Relaxed point defects in CaIn2Se4 (Pnma)

Each is one defect in a periodic cell, named by the atoms that it adds and removes. Nearby atoms may have rearranged, and its site needn't be the most stable one. Unless it was free, the lattice is the bulk crystal's, which may come from another functional.

One Se vacancy (Ca12In24Se47, charge +2), relaxed in r2SCAN:
83
Lattice="0 -12.0212 0 -12.3004 0 0 0 0 -14.1816" pbc="T T T"
Se -10.767 -8.971 -13.699
Se -10.78 -5.012 -13.663
Se -10.762 -1.044 -13.703
Se -7.312 -5.005 -13.119
Se -7.277 -9.143 -13.026
Se -7.271 -0.87 -13.017
In -5.224 -11.018 -12.817
In -1.055 -9.012 -12.825
In -1.045 -5.013 -12.796
In -1.048 -1.004 -12.819
In -5.358 -7.01 -12.596
In -5.357 -3.001 -12.593
Ca -9.583 -11.018 -11.953
Ca -9.274 -7.012 -11.875
Ca -9.292 -3.006 -11.867
Se -3.655 -9.078 -11.73
Se -3.646 -5.007 -11.744
Se -3.649 -0.945 -11.724
Se -0.369 -11.018 -11.113
Se -0.561 -7.034 -11.065
Se -0.536 -2.99 -11.065
Se -6.688 -7.045 -10.195
Se -6.702 -2.975 -10.197
Se -9.701 -9.074 -9.556
Se -9.701 -0.941 -9.558
Se -9.776 -5.016 -9.532
Ca -2.948 -11.021 -9.408
Ca -3.164 -7.011 -9.41
Ca -3.148 -3.008 -9.414
In -11.515 -6.993 -8.683
In -11.507 -3.029 -8.679
In -11.479 -11.019 -8.635
In -7.183 -5.01 -8.492
In -7.321 -8.849 -8.28
In -7.32 -1.179 -8.277
Se -1.146 -9.006 -8.14
Se -1.169 -5.009 -8.146
Se -1.141 -1.008 -8.138
Se -4.689 -9.08 -7.735
Se -4.687 -0.944 -7.735
Se -4.621 -5.008 -7.605
Se -7.674 -11.024 -6.668
Se -7.688 -6.939 -6.5
Se -7.691 -3.082 -6.492
Se -11.12 -7.016 -6.063
Se -11.118 -2.998 -6.061
Se -11.1 -11.019 -6.027
In -5.073 -11.019 -5.749
In -5.08 -7.009 -5.696
In -5.081 -3.006 -5.698
In -0.756 -9.02 -5.517
In -0.787 -5.007 -5.533
In -0.759 -0.995 -5.513
Se -2.508 -11.015 -4.701
Ca -9.143 -9.004 -4.703
Se -2.516 -7.021 -4.699
Ca -9.227 -5.009 -4.682
Se -2.516 -2.99 -4.698
Ca -9.145 -1.01 -4.701
Se -5.676 -9.019 -4.032
Se -5.604 -5.007 -3.951
Se -5.669 -0.994 -4.032
Se -11.786 -9.008 -3.109
Se -11.829 -5.007 -3.107
Se -11.791 -1.002 -3.102
Se -8.661 -11.016 -2.396
Ca -2.985 -9.003 -2.385
Se -8.676 -7.009 -2.378
Se -8.675 -2.994 -2.375
Ca -2.98 -1.006 -2.383
Ca -3.002 -5.007 -2.348
In -6.936 -5.005 -1.57
In -6.948 -9.01 -1.539
In -6.943 -0.998 -1.536
In -11.26 -11.016 -1.389
In -11.287 -6.997 -1.382
In -11.286 -3.022 -1.381
Se -4.951 -11.015 -1.198
Se -5.004 -7.056 -1.033
Se -5.003 -2.952 -1.034
Se -1.531 -11.017 -0.504
Se -1.564 -7.008 -0.511
Se -1.56 -3.007 -0.502

One Se vacancy (Ca12In24Se47, charge -2), relaxed in r2SCAN:
83
Lattice="0 -12.0212 0 -12.3004 0 0 0 0 -14.1816" pbc="T T T"
Se -10.845 -9.021 -13.729
Se -10.788 -5.014 -13.731
Se -10.854 -1.031 -13.727
Se -7.488 -8.959 -13.052
Se -7.339 -5.031 -13.083
Se -7.507 -1.105 -13.105
In -1.097 -8.99 -12.813
In -1.081 -5.011 -12.826
In -1.093 -1.056 -12.81
In -5.404 -7.098 -12.531
In -5.431 -2.996 -12.528
In -5.623 -11.069 -12.141
Ca -9.585 -11.042 -11.932
Ca -9.398 -6.998 -11.834
Ca -9.384 -3.02 -11.82
Se -3.621 -5.047 -11.73
Se -3.506 -1.113 -11.674
Se -3.517 -8.961 -11.646
Se -0.387 -11.026 -11.141
Se -0.312 -6.992 -11.126
Se -0.356 -3.049 -11.108
Se -6.665 -2.842 -10.167
Se -6.709 -7.052 -10.149
Ca -2.987 -11.039 -9.474
Se -9.747 -9.065 -9.536
Se -9.716 -5.01 -9.493
Se -9.698 -0.94 -9.544
Ca -3.046 -7.01 -9.439
Ca -3.067 -3.012 -9.43
In -6.85 -0.145 -9.271
In -11.453 -11.065 -8.67
In -11.405 -2.968 -8.667
In -11.474 -7.011 -8.649
In -7.148 -4.923 -8.455
In -7.242 -9.084 -8.377
Se -1.128 -1.02 -8.152
Se -1.138 -9.015 -8.147
Se -1.123 -5.014 -8.147
Se -4.605 -9.065 -7.685
Se -4.63 -0.904 -7.699
Se -4.577 -5.01 -7.621
Se -7.651 -7.035 -6.573
Se -7.725 -10.986 -6.458
Se -7.716 -3.089 -6.538
Se -11.129 -11.031 -6.047
Se -11.096 -7.03 -6.043
Se -11.113 -3.007 -6.043
In -5.131 -11.031 -5.753
In -5.195 -2.99 -5.761
In -5.091 -7.038 -5.712
In -0.771 -9.036 -5.516
In -0.8 -4.995 -5.522
In -0.799 -1.006 -5.507
Ca -9.06 -5.022 -4.755
Ca -9.049 -1.037 -4.811
Se -2.531 -11.026 -4.654
Ca -9.071 -9.029 -4.722
Se -2.511 -7.026 -4.673
Se -2.56 -2.992 -4.692
Se -5.61 -9.035 -3.96
Se -5.607 -5.025 -3.956
Se -5.684 -1.005 -3.987
Se -11.745 -5.021 -3.169
Se -11.712 -1.015 -3.171
Se -11.752 -9.019 -3.147
Se -8.694 -11.025 -2.391
Se -8.652 -7.023 -2.412
Se -8.662 -3.015 -2.424
Ca -3.106 -9.057 -2.286
Ca -3.071 -5.018 -2.33
Ca -3.155 -0.984 -2.296
In -6.943 -9.081 -1.478
In -6.959 -5.014 -1.534
In -6.958 -0.972 -1.504
In -11.337 -11.038 -1.415
In -11.259 -7.01 -1.416
In -11.269 -3.026 -1.432
Se -5.012 -7.05 -0.99
Se -5.016 -3.016 -0.991
Se -5.073 -11.039 -0.863
Se -1.553 -7.005 -0.566
Se -1.56 -3.034 -0.592
Se -1.604 -11.038 -0.548

One Se vacancy (Ca12In24Se47, charge -1, atomic moments summing to 0.7 μB), relaxed in r2SCAN:
83
Lattice="0 -12.0212 0 -12.3004 0 0 0 0 -14.1816" pbc="T T T"
Se -10.837 -9.016 -13.712
Se -10.798 -5.014 -13.704
Se -10.842 -1.034 -13.719
Se -7.349 -5.049 -13.099
Se -7.463 -1.04 -13.082
Se -7.443 -9.032 -13.015
In -1.111 -9.014 -12.817
In -1.075 -5.014 -12.812
In -1.096 -1.037 -12.813
In -5.406 -7.082 -12.533
In -5.426 -3.039 -12.528
In -5.565 -11.082 -12.308
Ca -9.602 -11.049 -11.919
Ca -9.389 -7.013 -11.837
Ca -9.37 -3.003 -11.82
Se -3.593 -9.018 -11.656
Se -3.632 -5.05 -11.73
Se -3.572 -1.063 -11.684
Se -0.4 -11.025 -11.131
Se -0.394 -7.019 -11.109
Se -0.424 -3.03 -11.093
Se -6.738 -7.015 -10.156
Se -6.675 -2.883 -10.184
Se -9.685 -0.944 -9.552
Se -9.726 -9.067 -9.539
Se -9.741 -5.007 -9.505
Ca -2.969 -11.045 -9.423
Ca -3.063 -7.02 -9.425
Ca -3.087 -3.003 -9.414
In -6.789 -0.196 -9.342
In -11.427 -11.076 -8.658
In -11.483 -7.003 -8.652
In -11.414 -2.971 -8.668
In -7.165 -4.906 -8.432
In -7.261 -8.951 -8.332
Se -1.124 -9.025 -8.14
Se -1.13 -5.013 -8.143
Se -1.106 -1.022 -8.142
Se -4.626 -9.045 -7.704
Se -4.611 -0.935 -7.697
Se -4.585 -5.013 -7.617
Se -7.682 -10.993 -6.61
Se -7.654 -6.99 -6.53
Se -7.713 -3.084 -6.519
Se -11.101 -11.033 -6.038
Se -11.099 -7.028 -6.045
Se -11.114 -3.015 -6.04
In -5.116 -11.034 -5.773
In -5.075 -7.02 -5.689
In -5.188 -2.995 -5.748
In -0.754 -9.042 -5.509
In -0.796 -4.994 -5.52
In -0.788 -1.009 -5.497
Ca -9.043 -1.028 -4.825
Se -2.527 -11.025 -4.662
Ca -9.057 -9.039 -4.743
Se -2.504 -7.036 -4.67
Ca -9.101 -5.005 -4.736
Se -2.556 -2.988 -4.688
Se -5.639 -9.045 -3.981
Se -5.701 -0.993 -3.997
Se -5.583 -5.015 -3.933
Se -11.701 -1.013 -3.164
Se -11.733 -9.021 -3.144
Se -11.776 -5.023 -3.138
Se -8.674 -11.024 -2.4
Se -8.658 -7.031 -2.399
Se -8.667 -3.011 -2.408
Ca -3.097 -9.05 -2.306
Ca -3.045 -5.018 -2.326
Ca -3.139 -0.996 -2.317
In -6.951 -9.068 -1.476
In -6.964 -5.019 -1.548
In -6.959 -0.982 -1.511
In -11.31 -11.036 -1.413
In -11.268 -7.018 -1.401
In -11.281 -3.021 -1.417
Se -5.019 -7.067 -0.987
Se -5.027 -3.007 -0.983
Se -5.049 -11.038 -0.894
Se -1.57 -3.024 -0.565
Se -1.585 -11.04 -0.55
Se -1.562 -7.014 -0.546

One Ca vacancy (Ca11In24Se48, charge -2), relaxed in r2SCAN:
83
Lattice="0 -12.0212 0 -12.3004 0 0 0 0 -14.1816" pbc="T T T"
Se -10.777 -8.981 -13.71
Se -10.781 -1.033 -13.709
Se -10.766 -5.009 -13.63
Se -7.301 -8.967 -13.148
Se -7.325 -5.007 -13.133
Se -7.303 -1.045 -13.144
In -1.026 -9.018 -12.808
In -1.051 -5.008 -12.793
In -1.032 -0.995 -12.808
In -5.374 -7.051 -12.653
In -5.379 -2.968 -12.654
In -5.507 -11.019 -12.59
Se -3.632 -8.998 -11.795
Ca -9.297 -7.1 -11.844
Se -3.654 -5.01 -11.774
Ca -9.303 -2.917 -11.842
Se -3.633 -1.026 -11.794
Se -0.528 -7.016 -11.066
Se -0.521 -3 -11.067
Se -0.689 -11.019 -11.032
Se -6.664 -7.004 -10.191
Se -6.664 -3.008 -10.19
Se -6.3 -11.017 -10.033
Se -9.782 -8.991 -9.502
Ca -3.154 -7.014 -9.453
Se -9.783 -5.008 -9.527
Ca -3.151 -2.998 -9.451
Se -9.781 -1.024 -9.502
Ca -3.267 -11.017 -9.435
In -11.469 -11.018 -8.797
In -11.48 -7.03 -8.652
In -11.478 -2.982 -8.648
In -7.239 -9.003 -8.488
In -7.219 -5.006 -8.464
In -7.238 -1.006 -8.487
Se -1.184 -8.999 -8.139
Se -1.155 -5.005 -8.127
Se -1.183 -1.011 -8.138
Se -4.634 -8.967 -7.566
Se -4.618 -5.006 -7.621
Se -4.632 -1.041 -7.565
Se -7.69 -11.017 -6.567
Se -7.696 -7.003 -6.55
Se -7.697 -3.009 -6.55
Se -11.124 -11.017 -6.118
Se -11.131 -6.987 -6.02
Se -11.129 -3.025 -6.017
In -5.114 -11.018 -5.719
In -5.1 -7.008 -5.713
In -5.1 -3.006 -5.715
In -0.778 -9.03 -5.528
In -0.784 -5.004 -5.493
In -0.778 -0.982 -5.527
Ca -9.188 -9.013 -4.759
Ca -9.182 -0.996 -4.756
Se -2.529 -11.015 -4.672
Se -2.509 -7.004 -4.655
Ca -9.139 -5.006 -4.734
Se -2.513 -3 -4.654
Se -5.618 -9.018 -3.968
Se -5.635 -5.006 -4.001
Se -5.62 -0.994 -3.971
Se -11.806 -9.032 -3.124
Se -11.756 -5.004 -3.072
Se -11.803 -0.976 -3.125
Se -8.663 -11.011 -2.44
Se -8.666 -7.011 -2.436
Se -8.666 -2.99 -2.434
Ca -2.987 -9.01 -2.33
Ca -2.995 -5.006 -2.344
Ca -2.987 -1.001 -2.329
In -6.915 -8.999 -1.574
In -6.945 -5.003 -1.573
In -6.913 -1 -1.571
In -11.222 -11.018 -1.338
In -11.274 -7.035 -1.34
In -11.273 -2.976 -1.34
Se -4.954 -6.97 -1.099
Se -4.955 -3.036 -1.1
Se -4.965 -11.017 -1.024
Se -1.529 -11.016 -0.541
Se -1.566 -6.994 -0.519
Se -1.566 -3.023 -0.521

One In vacancy (Ca12In23Se48, charge -3), relaxed in r2SCAN:
83
Lattice="0 -12.0212 0 -12.3004 0 0 0 0 -14.1816" pbc="T T T"
Se -10.743 -8.998 -13.67
Se -10.739 -1.024 -13.671
Se -10.75 -5.011 -13.646
Se -7.298 -5.014 -13.157
Se -7.308 -8.995 -13.142
Se -7.305 -1.03 -13.143
In -1.043 -5.011 -12.82
In -1.008 -9.087 -12.731
In -1.006 -0.937 -12.733
In -5.383 -11.028 -12.55
In -5.337 -7.04 -12.638
In -5.335 -2.995 -12.638
Ca -9.183 -7.008 -11.781
Se -3.629 -5.017 -11.812
Ca -9.181 -3.014 -11.78
Se -3.621 -9.072 -11.735
Se -3.619 -0.964 -11.736
Ca -9.628 -11.022 -11.6
Se -0.595 -7.01 -11.085
Se -0.599 -3.016 -11.084
Se -0.377 -11.024 -11.038
Se -6.853 -11.019 -10.251
Se -6.45 -6.987 -10.15
Se -6.461 -3.033 -10.154
Se -9.731 -8.884 -9.578
Se -9.737 -1.137 -9.576
Se -9.764 -5.012 -9.525
Ca -3.249 -7.006 -9.427
Ca -3.248 -3.019 -9.425
Ca -2.805 -11.022 -9.347
In -11.534 -7.126 -8.68
In -11.537 -2.894 -8.679
In -7.281 -9.005 -8.496
In -7.284 -1.01 -8.498
In -7.232 -5.01 -8.448
Se -1.117 -5.011 -8.193
Se -1.3 -8.819 -8.136
Se -1.301 -1.202 -8.135
Se -4.695 -9.076 -7.623
Se -4.613 -5.009 -7.555
Se -4.696 -0.942 -7.626
Se -7.757 -11.02 -6.529
Se -7.676 -7.017 -6.538
Se -7.674 -3.001 -6.543
Se -11.173 -11.017 -6.134
Se -11.121 -6.985 -6.032
Se -11.117 -3.032 -6.032
In -5.179 -11.021 -5.727
In -5.078 -7.049 -5.719
In -5.078 -2.972 -5.721
In -0.73 -9.104 -5.601
In -0.801 -5.006 -5.571
In -0.729 -0.906 -5.602
Ca -9.333 -9.073 -4.791
Ca -9.164 -5.007 -4.767
Ca -9.333 -0.943 -4.794
Se -2.539 -11.017 -4.698
Se -2.497 -7.009 -4.667
Se -2.498 -3 -4.666
Se -5.623 -5.011 -3.988
Se -5.556 -9.025 -3.943
Se -5.554 -0.994 -3.946
Se -11.873 -9.009 -3.068
Se -11.785 -5.008 -3.098
Se -11.869 -1.005 -3.069
Se -8.674 -7.021 -2.452
Se -8.674 -2.985 -2.451
Se -8.676 -11.015 -2.439
Ca -2.902 -9.019 -2.364
Ca -2.951 -5.009 -2.367
Ca -2.901 -0.998 -2.365
In -6.918 -9.006 -1.587
In -6.93 -5.006 -1.613
In -6.914 -1 -1.586
In -11.245 -11.02 -1.356
In -11.266 -7.008 -1.358
In -11.264 -3.012 -1.358
Se -4.95 -7.009 -1.075
Se -4.948 -3.009 -1.075
Se -4.968 -11.019 -1.017
Se -1.539 -11.021 -0.521
Se -1.543 -7.009 -0.514
Se -1.541 -3.01 -0.514

One In vacancy (Ca12In23Se48, charge -2, atomic moments summing to 0.6 μB), relaxed in r2SCAN:
83
Lattice="0 -12.0212 0 -12.3004 0 0 0 0 -14.1816" pbc="T T T"
Se -10.743 -8.997 -13.686
Se -10.748 -5.009 -13.652
Se -10.745 -1.023 -13.685
Se -7.29 -5.013 -13.162
Se -7.303 -8.998 -13.135
Se -7.303 -1.027 -13.136
In -1.037 -5.009 -12.825
In -1.01 -9.085 -12.74
In -1.014 -0.936 -12.742
In -5.383 -11.027 -12.552
In -5.336 -7.039 -12.643
In -5.334 -2.993 -12.64
Ca -9.185 -7.013 -11.782
Se -3.621 -5.018 -11.827
Ca -9.179 -3.012 -11.782
Se -3.617 -9.068 -11.743
Se -3.618 -0.963 -11.742
Ca -9.627 -11.022 -11.602
Se -0.375 -11.023 -11.052
Se -0.589 -7.008 -11.089
Se -0.593 -3.012 -11.087
Se -6.844 -11.018 -10.25
Se -6.447 -6.987 -10.156
Se -6.454 -3.032 -10.159
Se -9.74 -8.894 -9.57
Se -9.748 -1.129 -9.574
Se -9.764 -5.015 -9.528
Ca -2.84 -11.022 -9.366
Ca -3.239 -7.014 -9.436
Ca -3.232 -3.011 -9.429
In -11.52 -7.108 -8.684
In -11.53 -2.91 -8.685
In -7.283 -8.998 -8.516
In -7.226 -5.01 -8.47
In -7.291 -1.015 -8.518
Se -1.11 -5.011 -8.178
Se -1.261 -8.861 -8.149
Se -1.265 -1.156 -8.141
Se -4.696 -9.079 -7.617
Se -4.61 -5.008 -7.563
Se -4.705 -0.937 -7.619
Se -7.813 -11.017 -6.569
Se -7.684 -7.007 -6.559
Se -7.687 -3.009 -6.561
Se -11.115 -7.015 -6.027
Se -11.116 -3.006 -6.031
Se -11.184 -11.025 -5.848
In -5.197 -11.018 -5.736
In -5.1 -7.038 -5.734
In -5.104 -2.979 -5.735
In -0.825 -8.995 -5.594
In -0.769 -5.007 -5.56
In -0.829 -1.023 -5.587
Ca -9.161 -5.007 -4.767
Se -2.54 -11.017 -4.714
Ca -9.207 -9.024 -4.743
Se -2.524 -6.989 -4.66
Se -2.528 -3.021 -4.658
Ca -9.199 -0.994 -4.744
Se -5.616 -9.025 -3.97
Se -5.62 -5.01 -3.992
Se -5.615 -0.991 -3.972
Se -11.865 -9.024 -3.095
Se -11.776 -5.006 -3.105
Se -11.843 -0.99 -3.102
Se -8.673 -11.013 -2.424
Ca -2.932 -9.026 -2.365
Se -8.665 -7.016 -2.441
Se -8.662 -2.996 -2.438
Ca -2.941 -0.993 -2.363
Ca -2.961 -5.009 -2.338
In -6.909 -9.014 -1.568
In -6.909 -5.007 -1.61
In -6.91 -0.998 -1.569
In -11.248 -11.02 -1.353
In -11.243 -7.005 -1.362
In -11.245 -3.014 -1.358
Se -4.942 -7.014 -1.081
Se -4.944 -3.005 -1.078
Se -4.968 -11.02 -1.022
Se -1.54 -11.025 -0.539
Se -1.525 -7.023 -0.535
Se -1.528 -2.997 -0.536

One interstitial Se atom (Ca12In24Se49, charge -2), loosely relaxed in r2SCAN:
85
Lattice="0 -12.0212 0 -12.3004 0 0 0 0 -14.1816" pbc="T T T"
Se -10.77 -0.952 -13.562
Se -10.85 -9.131 -13.532
Se -10.811 -4.622 -13.342
Se -7.367 -8.968 -13.151
Se -7.331 -0.912 -13.125
Se -7.225 -4.815 -12.926
In -1.063 -0.976 -12.785
In -1.073 -9.062 -12.712
In -1.151 -4.931 -12.688
In -5.403 -10.951 -12.615
In -5.42 -6.965 -12.601
In -5.355 -2.895 -12.593
Ca -9.361 -6.946 -11.947
Ca -9.249 -10.953 -11.814
Se -3.67 -8.946 -11.718
Se -3.672 -4.979 -11.685
Ca -9.141 -2.879 -11.7
Se -3.667 -0.94 -11.739
Se -0.471 -6.98 -11.065
Se -0.708 -11.036 -10.961
Se -0.65 -2.923 -10.968
Se -6.636 -10.96 -10.159
Se -6.774 -6.963 -10.217
Se -6.598 -2.888 -10.089
Se -9.823 -8.984 -9.502
Se -9.813 -4.949 -9.465
Se -9.806 -0.923 -9.492
Ca -3.287 -10.978 -9.398
Ca -3.143 -6.971 -9.4
Ca -3.241 -2.954 -9.382
In -11.565 -10.963 -8.676
In -11.528 -6.974 -8.643
In -11.541 -2.96 -8.646
In -7.206 -8.95 -8.459
In -7.224 -4.962 -8.453
In -7.235 -0.943 -8.397
Se -1.219 -8.974 -8.153
Se -1.204 -4.974 -8.129
Se -1.219 -0.965 -8.119
Se -4.635 -4.99 -7.668
Se -4.623 -8.958 -7.609
Se -4.636 -0.95 -7.564
Se -7.726 -6.983 -6.562
Se -7.694 -11.011 -6.528
Se -7.709 -2.977 -6.509
Se -11.179 -11.013 -6.06
Se -11.159 -6.986 -6.024
Se -11.134 -2.985 -6.028
In -5.102 -11.006 -5.693
In -5.138 -6.981 -5.709
In -5.128 -3.007 -5.699
In -0.867 -8.968 -5.543
In -0.84 -4.969 -5.518
In -0.826 -0.986 -5.518
Ca -9.282 -9.077 -4.87
Se -2.528 -10.982 -4.689
Se -2.522 -6.987 -4.657
Ca -9.164 -4.993 -4.7
Se -2.546 -2.98 -4.689
Ca -9.269 -0.98 -4.733
Se -5.515 -9.032 -3.987
Se -5.579 -4.994 -4.003
Se -5.577 -0.993 -3.958
Se -11.85 -9.13 -3.133
Se -11.906 -4.935 -3.121
Se -11.985 -0.939 -3.031
Se -8.424 -7.256 -2.858
Se -8.793 -2.888 -2.49
Se -8.694 -11.037 -2.439
Ca -2.919 -0.97 -2.366
Ca -3.017 -9.017 -2.316
Ca -3.058 -4.963 -2.329
In -6.878 -9.045 -1.604
In -11.703 -7.102 -1.59
In -6.972 -1.002 -1.607
In -6.876 -4.884 -1.526
In -11.218 -11.032 -1.256
In -11.269 -2.927 -1.338
Se -4.984 -10.99 -1.053
Se -4.945 -7.04 -1.022
Se -4.906 -2.848 -1.024
Se -9.497 -6.146 -0.783
Se -1.574 -11.002 -0.486
Se -1.563 -3.002 -0.475
Se -1.667 -6.964 -0.397

One interstitial Se atom (Ca12In24Se49, charge -1, atomic moments summing to 0.7 μB), loosely relaxed in r2SCAN:
85
Lattice="0 -12.0212 0 -12.3004 0 0 0 0 -14.1816" pbc="T T T"
Se -10.771 -0.953 -13.568
Se -10.862 -9.131 -13.544
Se -10.832 -4.624 -13.32
Se -7.361 -8.974 -13.165
Se -7.323 -0.917 -13.138
Se -7.233 -4.825 -13.028
In -1.063 -0.978 -12.786
In -1.077 -9.063 -12.707
In -1.165 -4.936 -12.687
In -5.399 -10.951 -12.606
In -5.414 -6.97 -12.589
In -5.352 -2.904 -12.592
Ca -9.379 -6.961 -11.951
Ca -9.259 -10.959 -11.821
Se -3.669 -0.944 -11.75
Se -3.675 -8.949 -11.717
Se -3.678 -4.985 -11.678
Ca -9.135 -2.878 -11.714
Se -0.48 -6.983 -11.073
Se -0.707 -11.038 -10.965
Se -0.679 -2.932 -10.97
Se -6.639 -10.973 -10.159
Se -6.797 -6.97 -10.231
Se -6.585 -2.913 -10.094
Se -9.824 -8.993 -9.503
Se -9.805 -4.943 -9.477
Se -9.799 -0.942 -9.491
Ca -3.287 -10.982 -9.393
Ca -3.127 -6.975 -9.393
Ca -3.26 -2.955 -9.378
In -11.561 -10.974 -8.674
In -11.53 -6.973 -8.659
In -11.545 -2.964 -8.657
In -7.221 -8.96 -8.466
In -7.226 -4.977 -8.452
In -7.238 -0.949 -8.404
Se -1.212 -8.982 -8.142
Se -1.206 -4.976 -8.125
Se -1.215 -0.973 -8.112
Se -4.64 -8.953 -7.614
Se -4.644 -5 -7.62
Se -4.642 -0.951 -7.563
Se -7.724 -6.981 -6.56
Se -7.696 -10.994 -6.538
Se -7.712 -2.981 -6.521
Se -11.173 -11.01 -6.056
Se -11.177 -6.995 -6.038
Se -11.146 -2.978 -6.034
In -5.107 -10.995 -5.703
In -5.14 -6.982 -5.7
In -5.131 -2.976 -5.698
In -0.865 -8.972 -5.534
In -0.847 -4.96 -5.514
In -0.821 -0.979 -5.513
Ca -9.262 -9.053 -4.85
Se -2.531 -10.986 -4.681
Ca -9.196 -4.993 -4.732
Se -2.546 -2.966 -4.684
Ca -9.256 -0.979 -4.736
Se -2.526 -6.979 -4.646
Se -5.525 -9.025 -3.985
Se -5.565 -4.966 -3.987
Se -5.577 -0.969 -3.952
Se -11.823 -9.119 -3.132
Se -11.888 -4.943 -3.117
Se -11.925 -0.97 -3.031
Se -8.381 -7.188 -2.821
Se -8.738 -2.934 -2.457
Se -8.696 -11.024 -2.434
Ca -2.906 -0.968 -2.36
Ca -3.017 -9.008 -2.316
Ca -3.023 -4.952 -2.33
In -6.876 -9.054 -1.606
In -11.712 -7.105 -1.585
In -6.855 -4.871 -1.558
In -6.96 -0.976 -1.607
In -11.228 -11.038 -1.255
In -11.265 -2.953 -1.318
Se -4.971 -10.981 -1.041
Se -4.978 -6.979 -1.017
Se -4.924 -2.88 -1.031
Se -9.53 -6.148 -0.754
Se -1.57 -11 -0.487
Se -1.566 -2.998 -0.471
Se -1.674 -6.966 -0.404

One interstitial Ca atom (Ca13In24Se48, charge +2), loosely relaxed in r2SCAN:
85
Lattice="0 -12.0212 0 -12.3004 0 0 0 0 -14.1816" pbc="T T T"
Se -10.794 -9.015 -13.688
Se -10.789 -4.995 -13.665
Se -10.788 -1.016 -13.666
Se -7.361 -9.018 -13.172
Se -7.352 -5.006 -13.194
Se -7.353 -1.006 -13.194
In -1.067 -9.017 -12.848
In -1.036 -5.004 -12.819
In -5.452 -3.011 -12.837
In -1.033 -1.011 -12.816
In -5.404 -10.976 -12.697
In -5.401 -7.07 -12.697
Se -3.702 -5.054 -11.968
Ca -9.279 -3.006 -11.95
Se -3.698 -0.966 -11.964
Ca -9.282 -11.023 -11.909
Ca -9.281 -7.01 -11.909
Se -3.653 -9.025 -11.834
Se -0.58 -11.017 -11.098
Se -0.582 -7.019 -11.098
Se -0.796 -3.01 -10.969
Se -6.715 -3.004 -10.284
Se -6.577 -11.046 -10.226
Se -6.573 -6.985 -10.227
Ca -3.793 -3.008 -9.976
Se -9.715 -9.017 -9.617
Se -9.806 -5.016 -9.611
Se -9.805 -0.997 -9.61
Ca -3.213 -11.024 -9.52
Ca -3.213 -7.01 -9.519
In -11.498 -3.003 -8.794
In -11.462 -10.949 -8.743
In -11.462 -7.081 -8.743
In -7.144 -9.014 -8.547
In -7.251 -5.001 -8.531
In -7.252 -1.005 -8.527
Se -1.116 -9.016 -8.165
Se -1.147 -5.22 -8.13
Se -1.145 -0.791 -8.131
Se -4.553 -9.016 -7.674
Se -4.609 -4.905 -7.633
Se -4.607 -1.106 -7.634
Ca -2.426 -3.004 -7.083
Se -7.62 -11.033 -6.671
Se -7.621 -6.998 -6.675
Se -7.822 -3.003 -6.652
Se -10.989 -10.962 -6.109
Se -10.99 -7.068 -6.108
Se -11.296 -3.005 -6.145
In -5.055 -10.994 -5.797
In -5.055 -7.04 -5.797
In -5.374 -3.003 -5.559
In -0.747 -9.016 -5.548
In -0.61 -5.255 -5.459
In -0.611 -0.754 -5.461
Ca -9.031 -9.014 -4.763
Ca -9.101 -5.036 -4.777
Ca -9.104 -0.971 -4.776
Se -2.51 -10.997 -4.672
Se -2.509 -7.029 -4.67
Se -2.57 -3.004 -4.416
Se -5.677 -9.016 -4.081
Se -5.735 -5.093 -4.039
Se -5.725 -0.916 -4.035
Se -11.731 -9.013 -3.181
Se -11.688 -5.015 -3.127
Se -11.69 -0.99 -3.127
Se -8.691 -2.995 -2.463
Se -8.695 -10.994 -2.435
Se -8.692 -7.024 -2.435
Ca -3.033 -9.015 -2.349
Ca -3.068 -5.037 -2.311
Ca -3.064 -0.971 -2.31
In -6.955 -9.01 -1.629
In -7.015 -5.02 -1.626
In -7.012 -0.975 -1.625
In -11.295 -10.988 -1.4
In -11.293 -7.04 -1.401
In -11.276 -3.004 -1.366
Se -5.036 -3.004 -1.213
Se -5.024 -10.993 -1.123
Se -5.026 -7.036 -1.125
Se -1.55 -11.019 -0.563
Se -1.548 -7.012 -0.566
Se -1.541 -3.006 -0.532
